Relaxed structures: LuZnPO

In LuZnPO, a fraction x of the Lu atoms was replaced by Y. Every composition used one cell of 16 atoms with 4 of these sites, and the atoms and the lattice relaxed.

LuZnPO (C2/m), relaxed in r2SCAN (VASP):
{"group": "C2/m", "cell": {"a": 6.629, "b": 3.827, "c": 10.21, "beta": 102.48}, "sites": [["Lu", "4i", 0.1214, 0, 0.3621], ["O", "4i", 0.1942, 0, 0.5834], ["P", "4i", 0.111, 0.5, 0.8328], ["Zn", "4i", 0.1961, 0.5, 0.0888]]}

LuZnPO (C2/m), relaxed in PBEsol (VASP):
{"group": "C2/m", "cell": {"a": 6.585, "b": 3.804, "c": 10.12, "beta": 102.53}, "sites": [["Lu", "4i", 0.1205, 0, 0.3616], ["O", "4i", 0.1947, 0, 0.584], ["P", "4i", 0.1105, 0.5, 0.8313], ["Zn", "4i", 0.1956, 0.5, 0.087]]}

YLu3Zn4P4O4 (Pm), relaxed in PBEsol (VASP):
{"group": "Pm", "cell": {"a": 6.605, "b": 3.815, "c": 10.15, "beta": 102.53}, "sites": [["Lu", "1a", 0.1206, 0, 0.3612], ["Lu", "1b", 0.3794, 0.5, 0.6368], ["Lu", "1b", 0.62, 0.5, 0.3608], ["O", "1a", 0.1986, 0, 0.583], ["O", "1a", 0.8057, 0, 0.4143], ["O", "1b", 0.3038, 0.5, 0.4147], ["O", "1b", 0.6901, 0.5, 0.5822], ["P", "1a", 0.3899, 0, 0.1692], ["P", "1a", 0.6089, 0, 0.8327], ["P", "1b", 0.1133, 0.5, 0.8336], ["P", "1b", 0.8889, 0.5, 0.1678], ["Y", "1a", 0.8798, 0, 0.6398], ["Zn", "1a", 0.3049, 0, 0.9149], ["Zn", "1a", 0.6958, 0, 0.0873], ["Zn", "1b", 0.1961, 0.5, 0.0889], ["Zn", "1b", 0.8043, 0.5, 0.9125]]}

YLuZn2P2O2 (P2/m), relaxed in PBEsol (VASP):
{"group": "P2/m", "cell": {"a": 6.624, "b": 3.826, "c": 10.183, "beta": 102.54}, "sites": [["Lu", "2n", 0.38, 0.5, 0.6376], ["O", "2m", 0.1983, 0, 0.5848], ["O", "2n", 0.3085, 0.5, 0.4165], ["P", "2m", 0.3914, 0, 0.1677], ["P", "2n", 0.1137, 0.5, 0.8343], ["Y", "2m", 0.1203, 0, 0.3597], ["Zn", "2m", 0.3047, 0, 0.9145], ["Zn", "2n", 0.1961, 0.5, 0.0892]]}

Y3LuZn4P4O4 (Pm), relaxed in PBEsol (VASP):
{"group": "Pm", "cell": {"a": 6.644, "b": 3.838, "c": 10.211, "beta": 102.54}, "sites": [["Lu", "1b", 0.3798, 0.5, 0.6379], ["O", "1a", 0.1996, 0, 0.586], ["O", "1a", 0.8064, 0, 0.417], ["O", "1b", 0.3048, 0.5, 0.4174], ["O", "1b", 0.691, 0.5, 0.5852], ["P", "1a", 0.3886, 0, 0.1655], ["P", "1a", 0.6093, 0, 0.8332], ["P", "1b", 0.1133, 0.5, 0.8339], ["P", "1b", 0.8878, 0.5, 0.1644], ["Y", "1a", 0.1205, 0, 0.3611], ["Y", "1a", 0.8801, 0, 0.641], ["Y", "1b", 0.6199, 0.5, 0.3608], ["Zn", "1a", 0.3043, 0, 0.9128], ["Zn", "1a", 0.6953, 0, 0.0859], ["Zn", "1b", 0.1955, 0.5, 0.0873], ["Zn", "1b", 0.8037, 0.5, 0.9106]]}

YZnPO (C2/m), relaxed in r2SCAN (VASP):
{"group": "C2/m", "cell": {"a": 6.712, "b": 3.875, "c": 10.343, "beta": 102.49}, "sites": [["O", "4i", 0.1945, 0, 0.5837], ["P", "4i", 0.112, 0.5, 0.8368], ["Y", "4i", 0.1203, 0, 0.3607], ["Zn", "4i", 0.1965, 0.5, 0.0888]]}

YZnPO (C2/m), relaxed in PBEsol (VASP):
{"group": "C2/m", "cell": {"a": 6.665, "b": 3.849, "c": 10.24, "beta": 102.54}, "sites": [["O", "4i", 0.1948, 0, 0.5843], ["P", "4i", 0.1118, 0.5, 0.8352], ["Y", "4i", 0.12, 0, 0.3604], ["Zn", "4i", 0.1957, 0.5, 0.0876]]}
